Relaxed surfaces of C16TeS2 (P-1)

Miller indices refer to the conventional cell with roughly a = 4.9 Å, b = 4.3 Å, c = 22.2 Å, alpha = 90.0°, beta = 90.0°, gamma = 90.0°. A slab's termination, or an adsorbate's site, needn't be the most stable one. Unless it was free, the lattice is the bulk crystal's, which may come from another functional.

A (001) slab (32 C, 4 S and 2 Te atoms), relaxed in r2SCAN+rVV10:
38
Lattice="4.2533 0 0 0.0016 4.9072 0 0 0 33.026" pbc="T T F"
C 0.049 0.837 7.104
C 2.883 0.837 7.104
C 0.757 2.063 7.104
C 2.176 2.064 7.104
C 0.05 3.29 7.104
C 2.884 3.29 7.104
C 0.758 4.517 7.104
C 2.177 4.517 7.104
C 1.376 0.843 10.465
C 4.21 0.843 10.464
C 2.084 2.07 10.464
C 3.502 2.07 10.463
C 1.377 3.297 10.467
C 4.211 3.297 10.468
C 2.084 4.523 10.469
C 3.504 4.523 10.47
S 0.457 1.792 13.631
S 1.75 0.336 14.275
Te 0.408 3.493 15.372
Te 3.857 1.067 17.654
S 2.514 4.224 18.751
S 3.807 2.767 19.395
C 0.761 0.036 22.556
C 2.18 0.036 22.557
C 0.053 1.263 22.558
C 2.888 1.262 22.559
C 0.762 2.489 22.563
C 2.18 2.489 22.562
C 0.054 3.716 22.562
C 2.888 3.716 22.561
C 2.087 0.042 25.922
C 3.507 0.042 25.922
C 1.38 1.269 25.922
C 4.215 1.269 25.922
C 2.088 2.496 25.922
C 3.507 2.496 25.922
C 1.381 3.723 25.922
C 4.215 3.723 25.922

A (001) slab (32 C, 4 S and 2 Te atoms), relaxed in r2SCAN+rVV10:
38
Lattice="4.2533 0 0 0.0016 4.9072 0 0 0 34.093" pbc="T T F"
Te 3.904 1.035 7.141
S 2.519 4.196 8.125
S 3.785 2.726 8.85
C 0.041 1.226 12.025
C 2.875 1.226 12.026
C 0.749 2.452 12.03
C 2.168 2.452 12.029
C 0.042 3.679 12.029
C 2.876 3.679 12.028
C 0.75 4.906 12.023
C 2.169 4.906 12.024
C 1.382 1.226 15.375
C 4.217 1.226 15.375
C 2.091 2.452 15.375
C 3.509 2.453 15.375
C 1.383 3.679 15.375
C 4.218 3.679 15.375
C 2.091 4.906 15.375
C 3.51 4.906 15.375
C 0.745 0.001 18.718
C 2.164 0.001 18.718
C 0.037 1.228 18.718
C 2.872 1.228 18.718
C 0.746 2.455 18.718
C 2.164 2.455 18.718
C 0.038 3.682 18.718
C 2.873 3.681 18.718
C 2.086 0.001 22.069
C 3.505 0.001 22.07
C 1.379 1.228 22.065
C 4.213 1.228 22.064
C 2.087 2.455 22.064
C 3.506 2.455 22.063
C 1.38 3.682 22.067
C 4.214 3.682 22.068
S 0.47 2.181 25.243
S 1.736 0.711 25.968
Te 0.351 3.872 26.952
